Relaxed surfaces of FeIr4 (I4/m)

Miller indices refer to the conventional cell with roughly a = 6.0 Å, c = 3.9 Å. A slab's termination, or an adsorbate's site, needn't be the most stable one. Unless it was free, the lattice is the bulk crystal's, which may come from another functional.

A (121) slab with Ir20 beyond the crystal's formula (Fe6Ir44), relaxed in r2SCAN:
50
Lattice="7.1453 0 0 -3.0887 8.8172 0 0 0 23.1403" pbc="T T F"
Ir 5.621 0.279 7.215
Ir 1.008 1.164 7.238
Ir 3.58 2.063 7.208
Ir -1.033 2.97 7.216
Ir 1.504 3.827 7.193
Ir 4.076 4.688 7.215
Ir -0.536 5.572 7.238
Ir 2.035 6.471 7.208
Ir -2.577 7.379 7.216
Ir -0.04 8.236 7.193
Fe 7.132 0.001 9.356
Ir 2.555 0.872 9.395
Ir 5.106 1.778 9.359
Ir 0.476 2.63 9.365
Ir 3.051 3.539 9.377
Fe 5.588 4.41 9.356
Ir 1.01 5.28 9.395
Ir 3.562 6.186 9.359
Ir -1.069 7.039 9.365
Ir 1.507 7.948 9.377
Fe 4.064 0.585 11.57
Ir 6.608 1.474 11.57
Ir 2.031 2.356 11.563
Ir 4.552 3.223 11.578
Ir -0.025 4.106 11.57
Fe 2.52 4.994 11.57
Ir 5.064 5.882 11.57
Ir 0.487 6.764 11.563
Ir 3.008 7.632 11.578
Ir -1.569 8.514 11.57
Ir 5.573 0.299 13.745
Ir 4.029 4.708 13.745
Fe 0.996 1.169 13.784
Ir 3.533 2.04 13.763
Ir 6.108 2.949 13.775
Ir 1.478 3.801 13.781
Fe -0.549 5.578 13.784
Ir 1.988 6.449 13.763
Ir 4.564 7.357 13.775
Ir -0.067 8.21 13.781
Ir 7.12 0.007 15.902
Ir 2.507 0.892 15.926
Ir 5.08 1.752 15.947
Ir 0.471 2.609 15.925
Ir 3.004 3.516 15.932
Ir 5.575 4.416 15.902
Ir 0.963 5.3 15.926
Ir 3.535 6.161 15.947
Ir -1.073 7.018 15.925
Ir 1.459 7.925 15.932

A (121) slab with Ir10 beyond the crystal's formula (Fe8Ir42, net moment 7.4 μB), relaxed in r2SCAN:
50
Lattice="7.1453 0 0 -3.0887 8.8172 0 0 0 23.1403" pbc="T T F"
Ir 5.621 0.29 7.218
Ir 1.017 1.166 7.242
Ir 3.578 2.045 7.227
Ir 6.095 2.965 7.232
Fe 1.505 3.828 7.153
Ir 4.085 4.708 7.217
Ir -0.554 5.57 7.238
Ir 2.037 6.46 7.224
Ir -2.567 7.376 7.212
Ir -0.04 8.229 7.193
Ir 2.537 0.871 9.391
Ir 5.117 1.781 9.379
Ir 0.492 2.645 9.363
Ir 3.032 3.539 9.352
Fe 5.599 4.405 9.356
Ir 1.017 5.265 9.376
Ir 3.551 6.172 9.365
Ir -1.07 7.031 9.374
Ir 1.5 7.953 9.382
Fe 4.04 8.807 9.354
Fe 4.064 0.585 11.57
Ir 6.614 1.466 11.577
Ir 2.039 2.362 11.559
Ir 4.57 3.215 11.574
Ir -0.024 4.112 11.561
Fe 2.52 4.994 11.57
Ir 5.063 5.876 11.579
Ir 0.47 6.772 11.566
Ir 3.001 7.626 11.581
Ir -1.575 8.522 11.563
Ir 5.591 0.299 13.749
Fe 0.999 1.181 13.787
Ir 3.539 2.035 13.758
Ir -1.037 2.957 13.767
Ir 1.488 3.816 13.775
Ir 4.022 4.722 13.764
Fe -0.559 5.583 13.785
Ir 2.007 6.448 13.788
Ir 4.547 7.342 13.778
Ir -0.078 8.206 13.762
Ir 7.111 0.005 15.898
Ir 2.507 0.88 15.922
Ir 5.079 1.759 15.947
Ir 0.461 2.611 15.929
Ir 3.003 3.528 15.917
Ir 5.593 4.418 15.902
Ir 0.955 5.28 15.923
Ir -1.056 7.023 15.909
Ir 1.462 7.943 15.913
Fe 3.535 6.16 15.987

A (121) slab with Fe5Ir2 beyond the crystal's formula (Fe14Ir38, net moment 0.9 μB), relaxed in r2SCAN:
52
Lattice="7.1453 0 0 -3.0887 8.8172 0 0 0 27.5212" pbc="T T F"
Fe 5.582 4.4 7.527
Fe 3.995 0.593 9.392
Ir 6.602 1.457 9.398
Ir 1.992 2.302 9.439
Ir 4.521 3.176 9.387
Ir -0.015 4.123 9.36
Fe 2.489 4.962 9.378
Ir 5.033 5.923 9.35
Ir 0.468 6.762 9.416
Fe 3.042 7.647 9.424
Ir -1.618 8.536 9.433
Ir 5.561 0.285 11.533
Fe 0.961 1.148 11.538
Fe -0.576 5.576 11.515
Ir 1.999 6.458 11.545
Ir 3.525 2.045 11.572
Ir 6.08 2.935 11.57
Ir 1.466 3.804 11.564
Ir 4.009 4.714 11.553
Ir 4.537 7.337 11.584
Ir -0.065 8.196 11.562
Ir 0.95 5.291 13.733
Ir 2.501 0.874 13.763
Fe 5.047 1.756 13.761
Ir 0.447 2.638 13.758
Ir 3.008 3.532 13.76
Ir 5.545 4.385 13.765
Fe 3.502 6.165 13.761
Ir -1.09 7.038 13.788
Ir 1.459 7.944 13.756
Ir 3.997 8.798 13.761
Ir 6.568 1.467 15.949
Ir 2.467 4.992 15.937
Ir 4.013 0.577 15.951
Fe 1.986 2.364 15.983
Ir 4.532 3.227 15.988
Ir -0.076 4.133 15.959
Ir 5.006 5.871 15.976
Fe 0.435 6.753 16.006
Ir 2.995 7.615 15.968
Ir -1.607 8.525 15.957
Ir 5.572 0.336 18.135
Ir 0.956 1.21 18.083
Ir 3.491 2.055 18.123
Fe 6.098 2.919 18.129
Ir 1.477 3.793 18.088
Fe 3.963 4.682 18.097
Ir -0.609 5.567 18.105
Fe 4.516 7.367 18.143
Ir 1.972 6.406 18.171
Ir -0.126 8.206 18.161
Fe 1.422 7.929 19.994

A (121) slab with N added as an adsorbate (Fe8Ir32N, net moment 0.1 μB), relaxed in RPBE with the first 20 atoms held:
41
Lattice="7.2086 0 0 -3.118 8.893 0 0 0 20.9962" pbc="T T F"
Fe 1.521 3.861 5.912
Fe -0.039 8.307 5.912
Ir 5.685 0.31 5.968
Ir 1.031 1.167 5.995
Ir 3.607 2.041 5.974
Ir -1.046 3.001 5.971
Ir 4.126 4.756 5.968
Ir -0.528 5.614 5.995
Ir 2.048 6.488 5.974
Ir -2.605 7.447 5.971
Ir 2.576 0.863 8.145
Ir 5.157 1.778 8.147
Ir 0.497 2.658 8.14
Ir 3.065 3.57 8.124
Fe 5.646 4.43 8.141
Ir 1.017 5.31 8.145
Ir 3.598 6.225 8.147
Ir -1.062 7.105 8.14
Ir 1.506 8.017 8.124
Fe 4.087 8.876 8.141
Fe 4.105 0.603 10.315
Ir -0.023 4.175 10.341
Fe 2.558 5.053 10.339
Ir 6.681 1.47 10.386
Ir 2.055 2.365 10.358
Ir 4.603 3.236 10.362
Ir 5.129 5.912 10.36
Ir 0.487 6.836 10.374
Ir 3.027 7.712 10.35
Ir -1.574 8.619 10.352
Ir -1.028 3.039 12.515
Ir 1.528 3.861 12.496
Ir 4.077 4.735 12.537
Ir 2.044 6.438 12.509
Ir 4.578 7.431 12.533
Ir 5.691 0.265 12.602
Fe 0.956 1.196 12.569
Ir 3.563 2.105 12.608
Fe -0.533 5.613 12.586
Ir -0.107 8.25 12.574
N 4.082 0.564 13.683

A (121) slab with N added as an adsorbate (Fe8Ir32N, net moment 0.4 μB), relaxed in RPBE with the first 20 atoms held:
41
Lattice="7.2086 0 0 -3.118 8.893 0 0 0 20.9962" pbc="T T F"
Fe 1.521 3.861 5.912
Fe -0.039 8.307 5.912
Ir 5.685 0.31 5.968
Ir 1.031 1.167 5.995
Ir 3.607 2.041 5.974
Ir -1.046 3.001 5.971
Ir 4.126 4.756 5.968
Ir -0.528 5.614 5.995
Ir 2.048 6.488 5.974
Ir -2.605 7.447 5.971
Ir 2.576 0.863 8.145
Ir 5.157 1.778 8.147
Ir 0.497 2.658 8.14
Ir 3.065 3.57 8.124
Fe 5.646 4.43 8.141
Ir 1.017 5.31 8.145
Ir 3.598 6.225 8.147
Ir -1.062 7.105 8.14
Ir 1.506 8.017 8.124
Fe 4.087 8.876 8.141
Ir 4.596 3.265 10.336
Ir -0.022 4.167 10.349
Fe 2.549 5.055 10.346
Ir 3.046 7.716 10.343
Ir -1.595 8.613 10.309
Fe 4.098 0.598 10.364
Ir 6.695 1.462 10.383
Ir 2.046 2.371 10.359
Ir -2.077 5.933 10.373
Ir 0.476 6.844 10.369
Ir 5.565 0.291 12.505
Ir 3.616 2.087 12.51
Ir 6.154 2.983 12.52
Ir 1.518 3.865 12.497
Ir 4.061 4.718 12.533
Ir 2.049 6.482 12.525
Fe 1.004 1.228 12.643
Fe -0.525 5.554 12.565
Ir 4.547 7.381 12.599
Ir -0.014 8.284 12.593
N -1.607 8.6 13.642

A (121) slab with O2H added as an adsorbate (Fe8HIr32O2, net moment 0.1 μB), relaxed in RPBE with the first 20 atoms held:
43
Lattice="7.2086 0 0 -3.118 8.893 0 0 0 20.9962" pbc="T T F"
Fe 1.521 3.861 5.912
Fe -0.039 8.307 5.912
Ir 5.685 0.31 5.968
Ir 1.031 1.167 5.995
Ir 3.607 2.041 5.974
Ir -1.046 3.001 5.971
Ir 4.126 4.756 5.968
Ir -0.528 5.614 5.995
Ir 2.048 6.488 5.974
Ir -2.605 7.447 5.971
Ir 2.576 0.863 8.145
Ir 5.157 1.778 8.147
Ir 0.497 2.658 8.14
Ir 3.065 3.57 8.124
Fe 5.646 4.43 8.141
Ir 1.017 5.31 8.145
Ir 3.598 6.225 8.147
Ir -1.062 7.105 8.14
Ir 1.506 8.017 8.124
Fe 4.087 8.876 8.141
Ir 2.051 2.388 10.348
Ir 0.498 6.825 10.348
Ir 3.043 7.715 10.332
Ir -1.59 8.618 10.346
Fe 4.109 0.612 10.351
Ir 6.682 1.497 10.403
Ir 4.636 3.244 10.385
Ir -0.035 4.173 10.356
Fe 2.56 5.048 10.36
Ir -2.071 5.912 10.368
Ir 5.605 0.259 12.524
Ir 3.556 2.021 12.516
Ir 1.543 3.876 12.487
Ir 4.042 4.756 12.511
Ir 2.033 6.496 12.521
Ir 4.584 7.438 12.516
Ir -0.052 8.306 12.498
Fe 1.035 1.158 12.562
Ir 6.146 2.955 12.64
Fe -0.527 5.65 12.564
O -0.866 3.227 14.579
H 5.359 1.617 14.969
O 5.563 2.421 15.504

A (121) slab with O2H added as an adsorbate (Fe8HIr32O2, net moment 0.1 μB), relaxed in RPBE with the first 20 atoms held:
43
Lattice="7.2086 0 0 -3.118 8.893 0 0 0 20.9962" pbc="T T F"
Fe 1.521 3.861 5.912
Fe -0.039 8.307 5.912
Ir 5.685 0.31 5.968
Ir 1.031 1.167 5.995
Ir 3.607 2.041 5.974
Ir -1.046 3.001 5.971
Ir 4.126 4.756 5.968
Ir -0.528 5.614 5.995
Ir 2.048 6.488 5.974
Ir -2.605 7.447 5.971
Ir 2.576 0.863 8.145
Ir 5.157 1.778 8.147
Ir 0.497 2.658 8.14
Ir 3.065 3.57 8.124
Fe 5.646 4.43 8.141
Ir 1.017 5.31 8.145
Ir 3.598 6.225 8.147
Ir -1.062 7.105 8.14
Ir 1.506 8.017 8.124
Fe 4.087 8.876 8.141
Ir 4.602 3.26 10.339
Ir 3.04 7.701 10.346
Ir -1.586 8.613 10.345
Fe 4.105 0.6 10.35
Ir 6.693 1.465 10.362
Ir 2.048 2.378 10.352
Ir -0.034 4.175 10.359
Fe 2.547 5.051 10.35
Ir -2.069 5.909 10.369
Ir 0.48 6.821 10.364
Ir 5.632 0.287 12.519
Ir 3.588 2.034 12.519
Ir 6.145 2.98 12.513
Ir 1.526 3.856 12.49
Ir 4.065 4.72 12.509
Ir 2.047 6.484 12.507
Ir 4.574 7.448 12.51
Ir -0.044 8.317 12.494
Fe 1.025 1.171 12.576
Fe -0.51 5.623 12.809
O -0.681 5.518 14.644
O -0.303 6.721 15.385
H 0.596 6.472 15.686
